Relaxed surfaces of BeSiAs2 (P21)

Miller indices refer to the conventional cell with roughly a = 9.9 Å, b = 6.2 Å, c = 7.5 Å, beta = 100.9°. A slab's termination, or an adsorbate's site, needn't be the most stable one. Unless it was free, the lattice is the bulk crystal's, which may come from another functional.

A (001) slab (24 As, 12 Be and 12 Si atoms), relaxed in r2SCAN:
48
Lattice="6.2053 0 0 0 9.9256 0 0 0 27.9573" pbc="T T F"
As 2.25 8.543 6.901
As 5.462 6.245 7.311
Be 0.134 8.23 7.508
Si 3.352 6.741 7.828
As 2.293 2.181 8.025
Si 3.016 0.028 8.646
As 5.416 0.006 8.575
Be 0.203 1.964 8.678
Be 6.144 5.689 9.398
As 2.21 5.648 9.51
Si 3.069 3.463 9.834
As 5.45 3.586 9.798
Si 6.185 9.231 10.724
As 2.35 9.195 10.782
As 5.341 7.044 11.045
Be 3.072 7.1 11.099
Si 6.187 2.848 11.919
As 2.354 2.828 11.999
Be 3.071 0.723 12.326
As 5.339 0.701 12.428
As 2.348 6.345 13.093
Si 6.178 6.388 13.152
As 5.345 4.231 13.637
Be 3.08 4.275 13.559
As 2.243 0.024 14.32
Be 6.182 9.905 14.399
Si 3.076 7.793 14.806
As 5.45 7.836 14.864
As 2.236 3.554 15.529
Be 6.174 3.533 15.632
Si 3.084 1.407 16.039
As 5.457 1.427 15.958
As 2.238 7.137 16.913
Be 6.174 7.081 16.858
Si 3.082 4.95 17.234
As 5.452 4.986 17.176
Si 6.172 0.792 18.124
As 2.347 0.669 18.159
As 5.313 8.533 18.447
Be 3.042 8.492 18.559
Be 3.306 2.291 19.279
Si 6.119 4.227 19.311
As 2.314 4.249 19.383
As 5.395 2.074 19.932
Si 0.249 7.44 20.13
Be 3.237 5.951 20.449
As 2.36 7.936 20.646
As 5.353 5.638 21.056

A (10-1) slab (24 As, 12 Be and 12 Si atoms), relaxed in r2SCAN:
48
Lattice="6.2053 0 0 0 11.2629 0 0 0 24.8534" pbc="T T F"
As 5.45 3.699 6.821
As 5.423 7.48 6.813
As 5.463 0.035 6.898
Be 3.402 3.746 7.443
Be 3.337 7.474 7.461
Si 3.309 11.255 7.531
Be 6.095 1.938 8.049
As 2.195 1.955 8.017
As 2.319 5.603 8.017
Si 6.102 5.558 8.03
As 2.277 9.294 8.082
Si 6.084 9.339 8.076
As 5.45 1.955 10.217
Si 3.081 1.88 10.27
Si 3.101 5.62 10.261
As 5.467 5.626 10.321
As 5.34 9.315 10.325
Be 3.083 9.405 10.269
Si 6.166 0.018 11.336
Be 6.17 3.759 11.336
Be 6.172 7.482 11.332
As 2.235 7.568 11.299
As 2.229 3.755 11.417
As 2.336 11.207 11.386
As 5.331 3.742 13.437
Be 3.069 0.016 13.521
Be 3.068 3.738 13.518
Si 3.063 7.479 13.517
As 5.438 7.553 13.467
As 5.337 11.192 13.554
As 2.364 1.871 14.533
As 2.237 9.445 14.529
Si 6.204 1.877 14.593
As 2.347 5.543 14.637
Si 6.184 5.617 14.583
Be 6.186 9.355 14.585
Si 2.999 1.939 16.824
As 5.422 1.894 16.837
As 5.298 5.542 16.836
Be 2.992 5.559 16.805
Si 2.981 9.421 16.778
As 5.379 9.466 16.772
Si 0.206 7.505 17.322
Be 0.235 0.023 17.392
Be 0.299 3.751 17.41
As 2.321 0.017 18.04
As 2.347 3.798 18.033
As 2.36 7.463 17.956

A (101) slab (24 As, 12 Be and 12 Si atoms), relaxed in r2SCAN with the first 20 atoms held:
48
Lattice="6.2053 0 0 0 13.5338 0 0 0 24.4723" pbc="T T F"
Si 3.102 4.706 10.248
As 5.477 4.761 10.274
Si 6.205 12.508 10.521
As 2.373 12.548 10.603
Be 3.101 1.079 11.13
As 5.37 1.073 11.217
Si 0.005 8.889 11.441
As 2.376 8.888 11.526
Be 3.101 10.955 12.021
As 5.369 10.986 12.119
Be 0.001 5.226 12.353
As 2.268 5.288 12.376
As 5.37 7.25 12.919
Be 3.103 7.311 12.942
As 2.266 1.551 13.176
Be 6.203 1.583 13.274
As 5.479 3.65 13.769
Si 3.108 3.649 13.854
As 2.268 11.465 14.078
Be 6.203 11.459 14.165
As 2.311 0.029 6.88
Be 0.224 0.255 7.443
As 5.44 2.207 7.405
As 2.32 9.839 7.662
Be 3.373 1.684 7.852
Be 0.238 10.041 8.305
As 5.445 11.989 8.34
Si 3.04 11.975 8.369
As 2.337 6.206 8.595
Be 0.237 6.366 9.182
Si 3.033 8.336 9.313
As 5.44 8.327 9.272
Si 6.185 2.609 9.525
As 2.365 2.576 9.624
As 5.436 13.48 14.702
Si 3.068 0.05 14.804
As 2.323 7.793 15.074
Si 6.134 7.84 15.07
Si 3.342 9.837 15.278
As 5.54 10.003 15.816
Si 6.146 4.252 15.946
As 2.339 4.244 16.045
Be 3.364 6.188 16.113
Si 0.16 1 16.499
As 5.448 6.351 16.766
As 2.341 0.492 17.006
Be 3.289 2.493 16.954
As 5.385 2.729 17.635

A (100) slab (24 As, 12 Be and 12 Si atoms), relaxed in r2SCAN:
48
Lattice="6.2053 0 0 0 7.5161 0 0 0 31.2468" pbc="T T F"
As 5.479 1.962 6.706
As 5.477 5.597 6.936
Be 3.442 1.922 7.382
Si 3.313 5.681 7.498
As 2.289 0.134 8.034
Si 6.083 0.137 7.962
As 2.215 3.699 8
Be 6.105 3.663 8.02
Si 3.092 3.758 10.246
As 5.462 3.823 10.188
Be 3.105 7.513 10.207
As 5.361 7.456 10.226
As 2.341 1.805 11.319
Si 6.164 1.869 11.297
Be 6.18 5.649 11.29
As 2.242 5.705 11.264
Be 3.086 1.883 13.443
As 5.457 5.572 13.413
As 5.349 1.947 13.516
Si 3.088 5.634 13.47
As 2.244 3.69 14.505
Si 6.18 7.502 14.535
As 2.349 0.072 14.557
Be 6.183 3.784 14.56
As 5.346 0.08 16.741
As 5.451 3.698 16.69
Si 3.078 3.784 16.712
Be 3.08 7.502 16.687
As 2.247 1.823 17.731
Be 6.188 1.887 17.803
As 2.354 5.714 17.833
Si 6.191 5.652 17.777
Si 3.061 1.901 19.95
As 5.444 1.965 19.928
Be 3.077 5.637 19.956
As 5.344 5.58 19.982
Si 6.195 0.012 21.001
Be 0.002 3.773 21.04
As 2.258 3.83 21.021
As 2.36 7.463 21.059
Be 3.002 0.107 23.226
As 5.318 0.071 23.247
As 5.392 3.636 23.213
Si 2.98 3.633 23.285
Si 0.21 5.605 23.749
Be 0.339 1.847 23.865
As 2.374 5.689 24.311
As 2.376 1.808 24.541
